Relaxed crystal structures

LiVMoO6 (Cm), relaxed in HSE06:
{"group": "Cm", "cell": {"a": 9.335, "b": 3.629, "c": 6.717, "beta": 110.63}, "sites": [["Li", "2a", 0, 0, 0], ["V", "2a", 0.2172, 0, 0.6935], ["Mo", "2a", 0.835, 0, 0.3824], ["O", "2a", 0.0537, 0, 0.7343], ["O", "2a", 0.3334, 0, 0.4719], ["O", "2a", 0.3524, 0, 0.9205], ["O", "2a", 0.6854, 0, 0.1518], ["O", "2a", 0.7249, 0, 0.607], ["O", "2a", 0.9919, 0, 0.3061]]}
